Relaxed surfaces of Fe13Ge3 (Pm-3m)

Miller indices refer to the conventional cell with roughly a = 5.8 Å. A slab's termination, or an adsorbate's site, needn't be the most stable one. Unless it was free, the lattice is the bulk crystal's, which may come from another functional.

A (100) slab (26 Fe and 6 Ge atoms, net moment 69.6 μB), relaxed in r2SCAN with the first 16 atoms held:
32
Lattice="5.775 0 0 0 5.775 0 0 0 24.2212" pbc="T T F"
Ge 0 0 9.958
Fe 2.888 0 9.958
Fe 0 2.888 9.958
Fe 2.888 2.888 9.958
Fe 1.469 1.469 11.376
Fe 4.306 1.469 11.376
Fe 1.469 4.306 11.376
Fe 4.306 4.306 11.376
Fe 0 0 12.845
Ge 2.888 0 12.845
Ge 0 2.888 12.845
Fe 2.888 2.888 12.845
Fe 1.469 1.469 14.314
Fe 4.306 1.469 14.314
Fe 1.469 4.306 14.314
Fe 4.306 4.306 14.314
Ge 2.888 0 7.146
Ge 0 2.888 7.146
Fe 0 0 7.197
Fe 2.888 2.888 7.207
Fe 1.459 1.459 8.529
Fe 4.316 1.459 8.529
Fe 1.459 4.316 8.529
Fe 4.316 4.316 8.529
Fe 2.888 0 15.741
Fe 0 2.888 15.741
Fe 2.888 2.888 15.675
Ge 0 0 15.847
Fe 1.589 1.589 17.183
Fe 4.186 1.589 17.183
Fe 1.589 4.186 17.183
Fe 4.186 4.186 17.183

A (110) slab (39 Fe and 9 Ge atoms, net moment 103.5 μB), relaxed in r2SCAN with the first 16 atoms held:
48
Lattice="5.775 0 0 0 8.1671 0 0 0 24.3844" pbc="T T F"
Fe 0 0 11.154
Ge 2.888 0 11.154
Fe 1.469 2.077 11.154
Fe 4.306 2.077 11.154
Fe 0 4.084 11.154
Fe 2.888 4.084 11.154
Fe 1.469 6.09 11.154
Fe 4.306 6.09 11.154
Fe 1.469 0 13.231
Fe 4.306 0 13.231
Ge 0 2.042 13.195
Fe 2.888 2.042 13.195
Fe 1.469 4.084 13.16
Fe 4.306 4.084 13.16
Ge 0 6.125 13.195
Fe 2.888 6.125 13.195
Ge 2.888 4.084 6.921
Fe 1.47 2.018 7.045
Fe 4.305 2.018 7.045
Fe 1.47 6.149 7.045
Fe 4.305 6.149 7.045
Fe 0 0 7.206
Fe 2.888 0 7.155
Fe 0 4.084 7.168
Fe 1.466 0 9.097
Fe 4.309 0 9.097
Ge 0 2.061 9.123
Fe 2.888 2.053 9.112
Fe 1.481 4.084 9.112
Fe 4.294 4.084 9.112
Ge 0 6.106 9.123
Fe 2.888 6.114 9.112
Fe 0 0 15.208
Fe 2.888 0 15.211
Fe 0 4.084 15.205
Ge 2.888 4.084 15.223
Fe 1.457 2.007 15.25
Fe 4.318 2.007 15.25
Fe 1.457 6.16 15.25
Fe 4.318 6.16 15.25
Fe 1.523 0 17.2
Fe 4.252 0 17.2
Fe 2.888 2.096 17.201
Fe 2.888 6.071 17.201
Fe 1.389 4.084 17.268
Fe 4.386 4.084 17.268
Ge 0 2.005 17.404
Ge 0 6.162 17.404

A (210) slab (52 Fe and 12 Ge atoms, net moment 139.3 μB), relaxed in r2SCAN with the first 28 atoms held:
64
Lattice="5.775 0 0 0 12.9133 0 0 0 24.4258" pbc="T T F"
Fe 0 2.583 10.265
Ge 2.888 2.583 10.265
Ge 0 9.039 10.265
Fe 2.888 9.039 10.265
Fe 1.469 4.553 10.922
Fe 4.306 4.553 10.922
Fe 1.469 10.988 10.877
Fe 4.306 10.988 10.877
Ge 0 0 11.556
Fe 2.888 0 11.556
Fe 0 6.457 11.556
Fe 2.888 6.457 11.556
Fe 1.469 1.926 12.235
Fe 4.306 1.926 12.235
Fe 1.469 8.36 12.19
Fe 4.306 8.36 12.19
Ge 0 3.874 12.847
Fe 2.888 3.874 12.847
Fe 0 10.331 12.847
Ge 2.888 10.331 12.847
Fe 1.469 5.822 13.459
Fe 4.306 5.822 13.459
Fe 1.469 12.301 13.504
Fe 4.306 12.301 13.504
Fe 0 1.291 14.139
Fe 2.888 1.291 14.139
Ge 0 7.748 14.139
Fe 2.888 7.748 14.139
Fe 1.498 12.104 7.185
Fe 4.277 12.104 7.185
Ge 0 1.225 7.537
Fe 2.888 1.231 7.762
Fe 0 7.755 7.814
Ge 2.888 7.789 7.764
Fe 1.415 3.183 8.309
Fe 4.36 3.183 8.309
Fe 1.454 9.75 8.267
Fe 4.321 9.75 8.267
Ge 0 5.178 8.877
Fe 2.888 5.141 8.987
Fe 0 11.612 9.031
Fe 2.888 11.61 9.026
Fe 1.458 0.63 9.606
Fe 4.317 0.63 9.606
Fe 1.446 7.091 9.645
Fe 4.329 7.091 9.645
Fe 1.484 3.21 14.769
Fe 4.291 3.21 14.769
Fe 1.462 9.691 14.79
Fe 4.313 9.691 14.79
Fe 0 5.139 15.377
Fe 2.888 11.637 15.391
Ge 0 11.698 15.41
Ge 2.888 5.175 15.499
Fe 1.521 0.648 16.129
Fe 4.254 0.648 16.129
Fe 1.45 7.135 16.108
Fe 4.325 7.135 16.108
Ge 0 2.562 16.623
Fe 2.888 2.606 16.595
Fe 0 9.155 16.579
Fe 2.888 9.084 16.663
Fe 1.545 11.03 17.298
Fe 4.23 11.03 17.298

A (111) slab (52 Fe and 12 Ge atoms, net moment 136.5 μB), relaxed in r2SCAN with the first 20 atoms held:
64
Lattice="8.1671 0 0 4.0836 7.0729 0 0 0 27.4189" pbc="T T F"
Fe 0 0 11.984
Fe 6.161 3.557 12.042
Fe 10.173 3.557 12.042
Fe 8.167 7.032 12.042
Ge 2.042 1.179 12.861
Ge 6.125 1.179 12.861
Ge 4.084 4.715 12.861
Fe 8.167 4.715 12.861
Fe 4.084 2.358 13.738
Fe 8.167 2.399 13.68
Fe 6.161 5.874 13.68
Fe 10.173 5.874 13.68
Fe 0 0 14.528
Fe 4.084 0 14.528
Fe 2.042 3.536 14.528
Fe 6.125 3.536 14.528
Fe 8.167 4.715 15.319
Fe 2.077 1.199 15.377
Fe 6.09 1.199 15.377
Fe 4.084 4.674 15.377
Fe 0 0 7.296
Fe 2.102 1.213 8.006
Fe 6.065 1.213 8.006
Fe 4.084 4.646 8.006
Fe 8.167 4.715 8.026
Fe 8.167 2.246 8.736
Fe 6.028 5.95 8.736
Fe 10.306 5.95 8.736
Fe 4.084 2.358 9.038
Ge 6.175 3.565 9.275
Ge 10.159 3.565 9.275
Ge 8.167 7.016 9.275
Fe 0 0 9.621
Fe 2.06 1.189 10.357
Fe 6.108 1.189 10.357
Fe 4.084 4.695 10.357
Fe 8.167 4.715 10.405
Fe 8.167 2.353 11.223
Fe 6.121 5.896 11.223
Fe 10.213 5.896 11.223
Fe 4.084 2.358 11.357
Fe 4.084 2.358 16.217
Ge 8.167 2.374 16.223
Ge 6.14 5.886 16.223
Ge 10.195 5.886 16.223
Fe 0 0 17.027
Fe 4.084 0.029 17.024
Fe 2.067 3.522 17.024
Fe 6.1 3.522 17.024
Fe 2.036 1.176 17.792
Fe 6.131 1.176 17.792
Fe 4.084 4.722 17.792
Fe 8.167 4.715 17.951
Fe 8.167 2.289 18.805
Fe 4.084 2.358 18.775
Fe 6.066 5.928 18.805
Fe 10.268 5.928 18.805
Fe 0 0 19.447
Ge 6.23 3.597 19.566
Ge 10.104 3.597 19.566
Ge 8.167 6.952 19.566
Fe 2.035 1.175 20.131
Fe 6.132 1.175 20.131
Fe 4.084 4.723 20.131

A (211) slab (65 Fe and 15 Ge atoms, net moment 173.2 μB), relaxed in r2SCAN with the first 24 atoms held:
80
Lattice="8.1671 0 0 0 10.0026 0 0 0 25.8872" pbc="T T F"
Fe 4.084 4.182 11.744
Fe 0 1.667 11.785
Ge 4.084 1.667 11.785
Fe 0 4.124 11.785
Fe 0 6.668 11.785
Fe 4.084 6.668 11.785
Fe 0 9.213 11.785
Fe 4.084 9.155 11.826
Fe 2.006 2.486 12.944
Fe 6.161 2.486 12.944
Fe 2.042 0 12.964
Fe 6.125 0 12.964
Ge 2.042 5.001 12.964
Ge 6.125 5.001 12.964
Fe 2.077 7.516 12.985
Fe 6.09 7.516 12.985
Fe 0 0.848 14.102
Fe 4.084 0.79 14.143
Fe 0 3.334 14.143
Fe 4.084 3.334 14.143
Fe 4.084 5.878 14.143
Ge 0 8.336 14.143
Fe 4.084 8.336 14.143
Fe 0 5.82 14.184
Fe 0 5.752 7.095
Fe 0 3.313 7.239
Fe 4.084 3.34 7.241
Fe 4.084 5.739 7.165
Fe 0 8.237 7.217
Ge 4.084 8.289 7.197
Fe 0 0.718 7.289
Ge 2.123 1.761 8.128
Ge 6.044 1.761 8.128
Fe 1.99 9.251 8.145
Fe 6.177 9.251 8.145
Fe 2.064 4.278 8.208
Fe 6.104 4.278 8.208
Fe 2.038 6.729 8.277
Fe 6.13 6.729 8.277
Fe 4.084 0.038 9.383
Fe 0 2.434 9.436
Fe 4.084 2.561 9.439
Fe 0 7.478 9.418
Ge 0 4.946 9.485
Fe 4.084 5.035 9.46
Fe 4.084 7.488 9.485
Fe 0 9.942 9.501
Fe 2.018 0.872 10.58
Fe 6.15 0.872 10.58
Fe 2.036 3.345 10.609
Fe 6.131 3.345 10.609
Fe 2.07 5.846 10.589
Fe 6.098 5.846 10.589
Ge 2.054 8.372 10.594
Ge 6.113 8.372 10.594
Ge 1.997 1.687 15.272
Ge 6.171 1.687 15.272
Fe 2.049 4.198 15.329
Fe 6.118 4.198 15.329
Fe 2.032 6.684 15.302
Fe 6.135 6.684 15.302
Fe 2.092 9.171 15.275
Fe 6.075 9.171 15.275
Fe 0 4.97 16.442
Fe 0 9.926 16.431
Fe 4.084 2.341 16.493
Fe 4.084 7.399 16.529
Fe 0 7.413 16.571
Fe 4.084 9.891 16.596
Fe 0 2.409 16.748
Ge 4.084 4.916 16.711
Fe 2.149 3.412 17.547
Fe 6.019 3.412 17.547
Fe 1.884 5.913 17.606
Fe 6.283 5.913 17.606
Ge 2.084 8.426 17.641
Ge 6.083 8.426 17.641
Fe 1.962 0.939 17.656
Fe 6.205 0.939 17.656
Fe 0 4.091 18.579

A (310) slab (78 Fe and 18 Ge atoms, net moment 208.9 μB), relaxed in r2SCAN with the first 40 atoms held:
96
Lattice="5.775 0 0 0 18.2622 0 0 0 26.8918" pbc="T T F"
Ge 0 4.566 11.636
Fe 2.888 4.566 11.636
Ge 0 13.697 11.636
Fe 2.888 13.697 11.636
Fe 1.469 18.23 11.62
Fe 4.306 18.23 11.62
Fe 1.469 9.163 11.651
Fe 4.306 9.163 11.651
Fe 0 1.826 12.549
Ge 2.888 1.826 12.549
Fe 0 10.957 12.549
Fe 2.888 10.957 12.549
Fe 1.469 15.539 12.517
Fe 4.306 15.539 12.517
Fe 1.469 6.376 12.58
Fe 4.306 6.376 12.58
Fe 1.469 12.752 13.446
Fe 4.306 12.752 13.446
Fe 1.469 3.684 13.478
Fe 4.306 3.684 13.478
Ge 0 8.218 13.462
Fe 2.888 8.218 13.462
Ge 0 17.349 13.462
Fe 2.888 17.349 13.462
Fe 1.469 10.06 14.343
Fe 4.306 10.06 14.343
Fe 1.469 0.897 14.407
Fe 4.306 0.897 14.407
Fe 0 5.479 14.375
Fe 2.888 5.479 14.375
Fe 0 14.61 14.375
Ge 2.888 14.61 14.375
Ge 0 2.739 15.288
Fe 2.888 2.739 15.288
Fe 1.469 7.273 15.272
Fe 4.306 7.273 15.272
Ge 0 11.87 15.288
Fe 2.888 11.87 15.288
Fe 1.469 16.468 15.304
Fe 4.306 16.468 15.304
Ge 2.888 0.072 7.173
Fe 0 18.258 7.263
Fe 1.419 1.883 8.004
Fe 4.356 1.883 8.004
Ge 0 15.545 8.065
Fe 2.888 15.567 8.121
Fe 1.475 17.327 8.941
Fe 4.3 17.327 8.941
Fe 0 3.652 9.029
Fe 2.888 3.651 8.964
Fe 0 12.832 9.021
Ge 2.888 12.816 8.977
Ge 0 0.863 9.838
Fe 2.888 0.913 9.818
Fe 1.486 5.49 9.794
Fe 4.289 5.49 9.794
Fe 1.459 14.632 9.83
Fe 4.316 14.632 9.83
Ge 0 10.056 9.89
Fe 2.888 10.087 9.935
Fe 1.468 2.749 10.69
Fe 4.307 2.749 10.69
Ge 2.888 7.361 10.669
Fe 1.458 11.861 10.742
Fe 4.317 11.861 10.742
Fe 0 16.434 10.742
Fe 0 7.328 10.774
Fe 2.888 16.436 10.761
Fe 0 9.144 16.148
Fe 0 0.019 16.21
Fe 1.515 4.582 16.249
Fe 4.261 4.582 16.249
Ge 2.888 9.137 16.188
Fe 1.436 13.74 16.189
Fe 4.339 13.74 16.189
Fe 2.888 18.259 16.153
Fe 1.574 1.742 17.148
Fe 4.201 1.742 17.148
Fe 2.888 6.524 17.082
Fe 1.442 10.979 17.123
Fe 4.333 10.979 17.123
Fe 2.888 15.56 17.107
Ge 0 6.358 17.215
Ge 0 15.601 17.237
Fe 2.888 12.821 17.903
Fe 1.368 8.309 18.031
Fe 4.407 8.309 18.031
Fe 0 12.842 17.967
Fe 1.589 17.517 17.989
Fe 4.186 17.517 17.989
Fe 2.888 10.135 18.852
Fe 1.597 14.523 18.967
Fe 4.178 14.523 18.967
Ge 0 10.156 19.122
Fe 1.546 12.102 19.708
Fe 4.229 12.102 19.708

A (221) slab (78 Fe and 18 Ge atoms, net moment 207.1 μB), relaxed in r2SCAN with the first 36 atoms held:
96
Lattice="8.1671 0 0 4.0836 12.2507 0 0 0 25.69" pbc="T T F"
Fe 8.167 4.8 10.887
Fe 6.161 10.913 10.92
Fe 10.173 10.913 10.92
Fe 4.084 4.776 10.953
Ge 0 0 11.393
Fe 4.084 0 11.393
Fe 2.042 6.125 11.393
Fe 6.125 6.125 11.393
Fe 8.167 7.475 11.832
Fe 2.077 1.338 11.866
Fe 6.09 1.338 11.866
Fe 4.084 7.451 11.899
Fe 4.084 2.722 12.355
Fe 8.167 2.722 12.355
Ge 6.125 8.848 12.355
Ge 10.209 8.848 12.355
Fe 2.077 4.107 12.845
Fe 6.09 4.107 12.845
Fe 8.167 10.244 12.812
Fe 4.084 10.221 12.878
Fe 4.084 5.445 13.318
Ge 8.167 5.445 13.318
Fe 6.125 11.57 13.318
Fe 10.209 11.57 13.318
Fe 8.167 0.645 13.824
Fe 4.084 0.669 13.757
Fe 6.09 6.782 13.791
Fe 10.244 6.782 13.791
Ge 2.042 2.042 14.28
Ge 6.125 2.042 14.28
Fe 4.084 8.167 14.28
Fe 8.167 8.167 14.28
Fe 4.084 3.438 14.737
Fe 8.167 3.415 14.803
Fe 6.09 9.552 14.77
Fe 10.244 9.552 14.77
Fe 2.12 0.114 7.303
Fe 8.14 6.103 7.311
Ge 4.204 1.442 7.54
Fe 10.219 7.478 7.649
Fe 8.168 1.375 7.662
Fe 6.084 7.53 7.694
Fe 2.036 2.7 7.997
Fe 6.151 2.826 7.963
Fe 8.219 8.759 8.065
Fe 3.99 8.954 8.312
Ge 6.156 10.096 8.341
Ge 10.133 10.334 8.4
Fe 8.182 4.001 8.619
Fe 4.086 4.054 8.612
Fe 1.963 5.407 8.925
Fe 6.222 5.423 8.924
Fe 4.138 11.515 8.91
Fe 8.081 11.569 8.918
Ge 4.082 6.665 9.254
Fe 6.094 0.642 9.353
Fe 8.168 6.808 9.521
Fe 2.029 0.73 9.551
Fe 8.131 2.003 9.936
Fe 10.236 8.161 9.926
Fe 4.095 2.023 9.982
Fe 6.106 8.13 9.958
Ge 2.051 3.407 10.448
Fe 8.166 9.532 10.43
Ge 6.109 3.412 10.45
Fe 4.099 9.567 10.563
Fe 2.041 4.721 15.191
Fe 6.123 4.765 15.243
Fe 4.092 10.908 15.231
Ge 8.161 10.903 15.24
Fe 2.028 0.014 15.666
Fe 4.036 6.104 15.702
Fe 10.233 12.23 15.683
Fe 8.224 6.13 15.757
Fe 8.171 1.345 16.139
Ge 6.105 7.465 16.09
Fe 4.094 1.353 16.273
Ge 10.235 7.608 16.439
Fe 8.105 8.899 16.738
Fe 1.986 2.771 16.799
Fe 6.203 2.753 16.794
Fe 4.159 8.975 16.768
Fe 8.16 4.113 17.104
Fe 10.178 10.241 17.064
Fe 6.176 10.305 17.077
Ge 4.144 4.003 17.249
Fe 2.039 5.296 17.501
Fe 6.15 5.441 17.642
Fe 4.086 11.495 17.588
Fe 8.19 11.536 17.751
Fe 4.15 6.793 17.974
Fe 8.123 6.802 18.007
Ge 2.057 0.592 18.088
Ge 6.135 0.606 18.101
Fe 8.185 2.014 18.383
Fe 6.113 8.193 18.438

A (100) slab (52 Fe and 12 Ge atoms, net moment 139.5 μB), relaxed in r2SCAN:
64
Lattice="5.775 0 0 0 11.55 0 0 0 25.69" pbc="T T F"
Ge 2.888 0.049 7.2
Ge 0 8.662 7.2
Fe 2.888 8.752 7.232
Fe 0 11.504 7.246
Fe 1.45 1.605 8.486
Fe 4.325 1.605 8.486
Fe 1.578 4.235 8.468
Fe 4.197 4.235 8.468
Fe 1.527 7.152 8.472
Fe 4.248 7.152 8.472
Fe 1.459 10.101 8.584
Fe 4.316 10.101 8.584
Ge 0 0.048 9.936
Ge 0 5.729 9.887
Fe 2.888 0.052 9.971
Fe 0 2.948 9.964
Fe 2.888 2.911 10
Fe 2.888 5.732 9.98
Fe 0 8.589 9.959
Fe 2.888 8.609 9.974
Fe 1.47 10.074 11.332
Fe 4.305 10.074 11.332
Fe 1.454 1.501 11.373
Fe 4.321 1.501 11.373
Fe 1.454 4.32 11.425
Fe 4.321 4.32 11.425
Fe 1.46 7.192 11.378
Fe 4.315 7.192 11.378
Ge 2.888 0.003 12.797
Ge 0 8.656 12.79
Fe 2.888 8.653 12.82
Fe 0 11.547 12.805
Ge 0 2.881 12.9
Fe 2.888 2.878 12.87
Fe 0 5.772 12.885
Ge 2.888 5.778 12.893
Fe 1.46 1.417 14.312
Fe 4.315 1.417 14.312
Fe 1.454 7.276 14.317
Fe 4.321 7.276 14.317
Fe 1.454 10.095 14.265
Fe 4.321 10.095 14.265
Fe 1.47 4.299 14.358
Fe 4.305 4.299 14.358
Fe 0 2.814 15.731
Fe 2.888 2.834 15.716
Fe 2.888 5.827 15.719
Fe 0 8.723 15.726
Fe 2.888 8.686 15.69
Fe 2.888 11.507 15.71
Ge 0 5.823 15.754
Ge 0 11.504 15.803
Fe 1.459 4.326 17.106
Fe 4.316 4.326 17.106
Fe 1.527 1.377 17.218
Fe 4.248 1.377 17.218
Fe 1.45 7.38 17.204
Fe 4.325 7.38 17.204
Fe 1.578 10.01 17.222
Fe 4.197 10.01 17.222
Fe 0 5.729 18.444
Ge 0 2.887 18.49
Fe 2.888 2.977 18.458
Ge 2.888 5.824 18.49
